Relaxed surfaces of TaLi3O4 (C2/m)

Miller indices refer to the conventional cell with roughly a = 10.3 Å, b = 11.9 Å, c = 5.1 Å, beta = 109.6°. A slab's termination, or an adsorbate's site, needn't be the most stable one. Unless it was free, the lattice is the bulk crystal's, which may come from another functional.

A (110) slab (24 Li, 32 O and 8 Ta atoms), relaxed in PBEsol with the first 28 atoms held:
64
Lattice="5.14 0 0 1.7148 7.6908 0 0 0 29.9658" pbc="T T F"
O 2.441 6.974 12.095
O 4.274 2.965 12.17
Li 3.479 4.848 12.167
Ta 5.14 1.303 12.279
O 3.587 0.323 13.043
O 1.702 4.337 13.099
Li 2.57 2.509 13.262
Ta 6.011 6.031 13.252
O 0.866 1.532 13.929
O 4.378 5.452 13.963
Li 5.14 3.485 14.058
Li 3.479 7.333 14.192
O 1.702 6.523 14.881
Li 4.283 0.775 14.983
Li 2.57 4.621 14.983
O 3.438 2.718 15.085
Li 1.661 1.908 15.773
Li 5.14 5.756 15.908
O 2.559 0.018 16.037
O 5.902 3.789 16.003
Ta 4.269 3.21 16.714
Li 2.57 6.732 16.704
O 4.978 1.227 16.923
O 3.438 4.905 16.867
Ta 3.425 0.247 17.687
Li 1.661 4.393 17.799
O 6.006 6.276 17.795
O 2.699 2.267 17.871
O 4.866 1.157 7.625
Li 3.937 2.735 7.709
Li 3.369 0.114 8.318
O 2.302 2.409 8.382
Li 1.47 4.19 8.611
O 5.878 6.027 8.618
Ta 0.757 1.613 9.071
O 5.011 3.323 9.296
O 3.275 7.412 9.39
Li 4.398 5.175 9.598
Ta 1.736 6.417 10.132
O 2.594 4.732 10.246
O 4.374 0.684 10.346
Li 3.286 2.808 10.306
O 1.511 1.874 11.136
Li 2.564 0.042 11.226
Li 0.865 3.815 11.279
O 5.309 5.81 11.278
Li 0.844 1.486 18.741
O 4.963 3.408 18.715
Li 4.288 5.431 18.709
O 3.62 7.419 18.811
O 4.194 0.856 19.63
O 2.498 4.489 19.69
Li 1.809 6.377 19.735
Ta 3.377 2.827 19.811
Li 5.837 4.039 20.452
O 5.154 5.825 20.542
O 1.886 1.861 20.67
Ta 4.421 7.524 20.863
O 4.241 3.211 21.442
Li 3.521 5.094 21.356
O 2.778 6.902 21.449
Li 5.261 0.901 21.511
O 3.588 0.463 22.36
Li 3.051 2.164 22.46

A (110) slab (48 Li, 64 O and 16 Ta atoms), relaxed in PBEsol:
128
Lattice="8.4191 0 0 4.1823 9.3908 0 0 0 29.9658" pbc="T T F"
Li 11.924 9.342 7.519
O 3.214 4.39 7.57
O 5.292 9.133 7.62
Li 7.117 9.371 7.673
Li 3.16 6.119 8.3
O 3.287 1.57 8.433
Li 7.359 6.204 8.526
O 5.336 6.265 8.467
O 7.29 1.45 8.553
Li 1.096 1.557 8.579
O 9.409 6.223 8.588
Li 5.265 1.61 8.652
Ta 3.319 3.374 9.03
Ta 5.384 7.968 9.123
O 7.286 8.106 9.226
O 11.694 8.143 9.249
O 5.18 3.317 9.448
O 9.643 3.348 9.428
Li 7.104 3.251 9.503
Li 9.211 7.912 9.58
Ta 9.348 5.166 10.096
Ta 7.226 0.488 10.188
Li 5.413 5.139 10.183
O 7.456 5.068 10.217
O 0.938 0.421 10.349
O 5.351 0.358 10.262
Li 3.332 0.58 10.312
O 3.052 5.087 10.329
O 5.258 7.262 11.106
Li 1.103 2.358 11.249
O 3.17 2.499 11.222
O 7.334 2.167 11.26
Li 5.219 2.392 11.257
O 9.426 6.847 11.26
Li 3.162 6.975 11.253
Li 7.328 6.972 11.284
O 9.567 4.317 12.106
O 11.646 8.997 12.078
O 5.152 4.293 12.199
Li 7.183 4.264 12.192
Li 9.273 8.936 12.221
O 7.254 8.971 12.165
Ta 3.279 4.123 12.267
Ta 5.39 8.867 12.268
O 0.917 1.283 13.035
O 3.015 5.987 13.04
O 5.362 1.367 13.102
O 7.451 6.065 13.094
Ta 9.353 6.13 13.24
Li 3.342 1.348 13.258
Ta 7.248 1.452 13.255
Li 5.408 6.002 13.288
O 5.229 7.969 13.907
O 7.375 3.172 13.965
O 3.143 3.294 13.952
O 9.473 7.864 13.958
Li 5.267 3.286 14.058
Li 7.369 7.959 14.073
Li 9.472 3.242 14.199
Li 11.56 7.904 14.177
O 7.358 0.477 14.868
O 9.446 5.185 14.884
Li 5.261 0.445 14.977
Li 1.062 0.478 14.996
Li 3.144 5.153 14.97
Li 7.363 5.186 14.989
O 3.179 0.446 15.082
O 5.266 5.154 15.097
Li 3.152 2.389 15.767
Li 5.247 7.118 15.789
Li 7.358 2.345 15.908
Li 9.438 7.063 15.893
O 1.062 2.338 16.014
O 5.249 2.459 16.001
O 7.333 7.158 16.008
O 3.159 7.053 16.059
Ta 5.377 4.179 16.711
Li 9.283 4.283 16.708
Ta 7.454 8.892 16.726
Li 11.398 9.02 16.678
O 3.288 4.348 16.931
O 7.262 4.264 16.864
O 5.373 9.035 16.926
O 9.356 8.957 16.872
Ta 0.927 1.508 17.699
Li 7.533 6.086 17.745
Ta 2.997 6.155 17.697
O 7.472 1.338 17.767
Li 5.441 1.367 17.774
O 9.552 6.051 17.8
O 3.058 1.314 17.859
O 5.161 6.025 17.887
O 9.454 3.132 18.744
Li 7.405 3.24 18.709
Li 3.102 3.273 18.717
O 5.291 3.464 18.706
Li 5.225 8.046 18.713
Li 9.478 8.05 18.682
O 7.38 8.175 18.706
O 11.548 7.76 18.859
O 1.153 0.544 19.637
O 3.267 5.21 19.617
O 5.168 0.563 19.749
Li 9.292 5.051 19.654
O 7.274 5.274 19.703
Li 7.211 0.492 19.783
Ta 5.399 5.143 19.778
Ta 3.277 0.466 19.87
Li 7.596 7.11 20.386
O 2.981 2.283 20.537
O 7.444 2.314 20.518
Li 5.521 2.38 20.463
O 5.113 6.879 20.717
O 9.52 6.916 20.74
Ta 11.422 7.054 20.843
Ta 9.305 2.257 20.935
Li 7.359 4.021 21.314
Li 3.109 4.074 21.386
O 5.335 4.181 21.413
O 7.397 8.799 21.378
Li 9.448 8.818 21.44
O 9.337 4.061 21.532
O 11.47 8.757 21.499
Li 5.227 8.903 21.665
Li 9.689 5.651 22.293
O 3.095 5.889 22.346
O 0.991 1.241 22.395
Li 4.883 5.68 22.446

A (110) slab (24 Li, 32 O and 8 Ta atoms), relaxed in PBEsol with the first 28 atoms held:
64
Lattice="5.14 0 0 1.7148 7.6908 0 0 0 29.8642" pbc="T T F"
O 2.441 6.974 12.095
O 4.274 2.965 12.17
Li 3.479 4.848 12.167
Ta 5.14 1.303 12.279
O 3.587 0.323 13.043
O 1.702 4.337 13.099
Li 2.57 2.509 13.262
Ta 6.011 6.031 13.252
O 0.866 1.532 13.929
O 4.378 5.452 13.963
Li 5.14 3.485 14.058
Li 3.479 7.333 14.192
O 1.702 6.523 14.881
Li 4.283 0.775 14.983
Li 2.57 4.621 14.983
O 3.438 2.718 15.085
Li 1.661 1.908 15.773
Li 5.14 5.756 15.908
O 2.559 0.018 16.037
O 5.902 3.789 16.003
Ta 4.269 3.21 16.714
Li 2.57 6.732 16.704
O 4.978 1.227 16.923
O 3.438 4.905 16.867
Ta 3.425 0.247 17.687
Li 1.661 4.393 17.799
O 6.006 6.276 17.795
O 2.699 2.267 17.871
Li 2.024 7.038 7.393
O 4.933 1.096 7.606
Li 3.976 2.712 7.578
O 2.389 2.323 8.415
Li 1.552 4.2 8.531
O 5.992 6.102 8.539
Li 3.339 0.316 8.574
Ta 0.788 1.658 9.112
O 5.056 3.352 9.198
O 3.263 7.376 9.287
Li 4.422 5.211 9.478
O 2.622 4.721 10.218
Ta 1.759 6.395 10.184
O 4.383 0.694 10.302
Li 3.32 2.83 10.318
O 1.516 1.856 11.077
O 5.304 5.808 11.196
Li 2.582 0.032 11.309
Li 0.876 3.829 11.347
O 4.974 3.422 18.63
O 3.61 7.387 18.746
Li 0.879 1.488 18.801
Li 4.264 5.438 18.769
O 4.198 0.853 19.567
O 2.56 4.5 19.728
Li 1.841 6.438 19.808
Ta 3.43 2.822 19.87
Li 5.91 4.094 20.458
O 5.169 5.882 20.526
O 1.906 1.827 20.557
Ta 4.446 7.603 20.899
O 4.441 3.188 21.355
Li 3.61 5.084 21.479
O 2.813 6.956 21.496
Li 5.314 1.246 21.791
O 3.693 0.422 22.357

A (021) slab (36 Li, 48 O and 12 Ta atoms), relaxed in PBEsol:
96
Lattice="8.4191 0 0 -4.2139 9.405 0 0 0 27.9773" pbc="T T F"
O 5.128 5.615 7.5
Li 3.294 5.472 7.744
Ta -3.011 7.122 8.53
O 3.219 7.27 8.458
O -1.169 7.414 8.455
Li 0.755 7.281 8.669
O -3.437 9.069 8.984
Li 5.119 4.496 9.163
O 3.188 4.267 9.25
Li -0.842 9.132 9.333
O 1.171 9.065 9.276
Ta 3.043 8.97 9.549
Li 0.962 1.356 10.228
O 7.372 1.36 10.181
Li 3.027 6.183 10.199
O 5.357 6.268 10.182
O 0.962 6.201 10.288
Li -1.048 6.495 10.341
Li 5.359 1.386 10.363
O 3.108 1.468 10.374
Ta 3.24 3.373 10.858
O 5.139 3.34 11.003
Li -1.227 3.074 11.209
O 3.144 8.087 11.176
O 1.136 3.283 11.266
Li 1.023 8.024 11.284
O -1.102 8.179 11.251
Li -3.184 7.932 11.45
O 2.992 5.041 11.941
Li 5.451 5.202 11.896
Ta 0.897 5.297 11.93
O -0.984 5.097 11.968
Ta 3.255 0.384 12.209
O 5.147 0.522 12.176
O 1.153 0.586 12.201
Li 7.193 0.421 12.299
O 3.05 2.363 12.916
Li 3.103 7.078 12.914
O 1.032 6.864 12.983
O -0.963 2.317 13.051
Li 5.339 2.374 13.138
O 5.212 6.918 13.106
Li -1.026 7.071 13.072
Ta 0.921 2.321 13.182
O 1.024 4.185 13.809
O -1.059 9.01 13.931
Li -1.073 4.217 13.989
Li 3.137 4.217 13.989
O 3.119 8.829 14.047
Li -3.18 8.919 13.989
Li 1.03 8.919 13.989
O 5.25 4.249 14.168
Li 0.935 6.06 14.839
Ta 5.353 6.113 14.796
Li 7.299 1.363 14.906
O 1.061 1.516 14.872
O -1.183 6.117 14.927
O 5.242 1.57 14.994
Li 3.171 1.356 15.064
O 3.224 6.071 15.061
Li -0.919 8.013 15.678
O -3.299 7.848 15.776
O 1.126 7.912 15.801
Ta 3.018 8.05 15.768
Ta 5.377 3.137 16.047
O -1.161 3.337 16.009
O 3.281 3.393 16.037
Li 0.822 3.232 16.081
Li 1.039 0.502 16.528
O 7.376 0.255 16.726
Li 5.251 0.41 16.694
O 5.138 5.151 16.712
O 3.13 0.347 16.802
Li -0.919 5.36 16.768
O 1.135 5.094 16.975
Ta 3.034 5.061 17.119
Li 7.322 1.939 17.636
Li 0.914 7.048 17.614
O 3.166 6.966 17.603
O 5.312 2.233 17.689
Li -3.107 7.078 17.75
O 0.917 2.166 17.796
Li 3.247 2.251 17.778
O -1.098 7.074 17.796
Ta -0.983 8.869 18.428
Li 2.902 8.707 18.644
O 3.085 4.167 18.727
O 0.889 8.774 18.701
Li 1.155 3.938 18.814
O -2.922 8.77 18.994
Li 5.518 1.153 19.309
Ta 0.865 1.312 19.447
O 7.442 1.02 19.523
O 3.055 1.164 19.519
Li 2.979 2.962 20.233
O 1.145 2.818 20.477

A (001) slab (36 Li, 48 O and 12 Ta atoms), relaxed in PBEsol with the first 40 atoms held:
96
Lattice="7.8797 0 0 -1.1401 7.7968 0 0 0 29.4412" pbc="T T F"
Li 5.655 4.092 12.214
Li 3.23 6.188 12.214
Li 4.872 1.47 12.297
Li 2.81 3.251 12.297
Li 0.749 5.033 12.297
Li 6.18 7.15 12.297
Li 2.391 0.315 12.38
Li -0.034 2.411 12.38
O 4.055 0.012 13.527
O 4.479 3.024 13.542
O -0.575 4.014 13.527
O 2.344 4.869 13.542
O 1.606 1.857 13.564
O 6.783 0.879 13.66
O 5.08 5.877 13.658
O -0.111 6.839 13.66
Ta 3.818 4.416 14.642
Li 3.359 1.646 14.721
Li 6.191 2.604 14.721
Li 1.143 3.562 14.721
Ta 6.893 5.403 14.721
Li 1.681 6.503 14.721
Ta 4.349 7.602 14.721
Ta 0.685 0.792 14.799
O 5.599 4.329 15.782
O 3.474 6.166 15.782
O 6.162 7.129 15.783
O 2.158 0.34 15.899
O 5.077 1.194 15.915
O 0.024 2.185 15.899
O 2.897 3.351 15.877
O 0.447 5.197 15.915
Li 3.753 0.176 17.144
Li 1.692 1.957 17.144
Li 4.537 2.797 17.061
Li -0.369 3.739 17.144
Li 2.112 4.894 17.061
Li 5.062 5.856 17.144
Li 6.727 1.117 17.227
Li 0.132 6.817 17.227
Li 6.219 2.827 7.882
Li 1.897 6.563 7.882
Li 3.5 1.541 7.983
Li 1.018 3.686 7.983
O 5.204 1.429 8.634
O 2.633 3.046 8.633
O 0.661 5.356 8.634
O 5.643 4.282 8.72
O 3.42 6.203 8.72
O 2.266 0.302 8.812
O -0.029 2.286 8.812
O 6.208 7.181 8.892
Ta 4.934 5.708 9.66
Ta 6.585 1.058 9.845
Ta 0.094 6.669 9.845
Li 4.506 3.001 9.938
Li 2.318 4.892 9.938
Ta 1.771 2.049 9.99
Li 7.242 3.866 10.037
Li 2.777 7.725 10.037
O 0.561 0.649 10.902
O 6.745 5.601 10.931
O 4.566 7.484 10.931
O 4.037 4.671 10.986
O 3.282 1.658 11.054
O 6.22 2.453 11.086
O 1.165 3.487 11.054
O 1.527 6.509 11.086
O 0.487 0.563 18.37
O 3.345 1.727 18.41
O 6.177 2.722 18.383
O 1.225 3.56 18.41
O 1.799 6.505 18.383
O 3.931 4.547 18.515
O 6.659 5.536 18.486
O 4.514 7.39 18.486
Ta 2.749 3.181 19.433
Li 2.242 0.302 19.477
Li -0.025 2.262 19.477
Li 5.215 1.323 19.589
Ta 5.861 4.127 19.605
Li 0.554 5.351 19.589
Ta 3.235 6.396 19.605
Ta 6.316 7.306 19.661
O 5.035 5.825 20.586
O 3.976 0.026 20.678
O 6.905 0.956 20.695
O 4.508 3.087 20.689
O -0.549 3.938 20.678
O 2.402 4.908 20.689
O -0.053 6.97 20.695
O 1.909 2.209 20.917
Li 0.731 0.846 21.542
Li 3.651 1.592 21.504
Li 1.047 3.843 21.504
Li 4.028 4.66 21.629

A (130) slab (36 Li, 48 O and 12 Ta atoms), relaxed in PBEsol with the first 36 atoms held:
96
Lattice="5.14 0 0 0.0044 15.7495 0 0 0 25.9355" pbc="T T F"
Li 4.285 6.754 11.128
O 1.728 10.6 11.08
Li 4.287 14.629 11.128
O 1.702 2.908 11.177
Li 0 1.702 11.612
O 2.441 5.705 11.558
Li 5.091 9.705 11.653
O 2.564 13.46 11.692
Li 0.86 12.283 11.811
O 3.267 8.407 11.97
O 3.438 0.537 12.147
Ta 0.871 4.323 12.123
Li 1.666 15.246 12.365
O 4.378 3.474 12.47
O 4.296 11.36 12.551
Ta 1.715 7.39 12.685
O 0.162 6.165 12.887
Li 2.57 2.256 12.968
Li 2.572 10.131 12.968
O 4.982 14.098 13.049
Ta 3.43 12.872 13.251
O 0.849 8.902 13.385
O 0.762 1.038 13.466
Li 3.479 5.016 13.571
Ta 4.269 0.19 13.813
O 1.702 3.976 13.789
O 1.877 11.856 13.966
Li 4.285 7.979 14.124
O 2.581 6.802 14.243
Li 5.14 2.811 14.323
Li 0.053 10.557 14.282
O 2.703 14.558 14.378
O 3.438 1.605 14.758
Li 0.857 5.633 14.807
Li 0.86 13.508 14.807
O 3.417 9.662 14.856
O 4.909 11.909 7.488
Li 2.219 15.668 7.672
O 0.493 14.891 7.778
Li 3.139 10.989 7.926
O 0.63 6.7 8.102
O 1.491 1.641 8.265
Li 2.915 2.888 8.335
O 1.718 9.617 8.49
Ta 4.445 13.365 8.456
Li 4.197 5.82 8.588
Li 0.076 8.495 8.681
O 2.709 12.717 8.787
O 2.59 4.629 8.862
Ta 0.055 0.647 9.027
O 3.499 15.31 9.045
Li 0.666 11.071 9.149
Li 0.806 3.353 9.431
O 3.254 7.32 9.394
O 4.225 2.208 9.541
Ta 1.666 6.163 9.497
O 4.189 10.056 9.741
Li 1.844 13.958 9.925
Ta 2.559 9.189 10.087
O 0.04 13.026 10.124
O 0.134 5.06 10.267
Li 2.601 1.238 10.44
O 0.808 0.082 10.614
Li 3.35 11.806 10.6
Li 3.458 3.974 10.669
O 0.978 7.803 10.685
Li 1.69 0.866 15.325
Li 1.711 8.385 15.315
O 4.14 12.47 15.252
O 4.262 4.473 15.367
Li 2.481 3.537 15.624
O 4.971 15.195 15.696
O 5.118 7.288 15.843
Ta 2.593 11.038 15.787
Li 3.256 6.23 16.025
O 0.938 10.274 16.15
O 0.968 2.388 16.352
Ta 3.381 14.205 16.387
Li 4.435 1.333 16.503
O 1.616 5.072 16.55
O 1.86 12.947 16.642
Li 5.128 11.801 16.923
Ta 5.058 3.939 16.96
Li 4.198 8.867 16.999
O 2.507 7.692 17.087
O 2.433 15.643 17.089
Li 0.821 14.504 17.317
Ta 0.825 6.856 17.442
O 3.374 10.736 17.493
Li 2.236 1.756 17.633
O 3.77 2.729 17.596
O 4.367 13.529 17.834
Li 1.82 9.273 17.957
O 4.896 5.373 18.24
O 0.272 8.307 18.439
Li 3.066 12.302 18.371
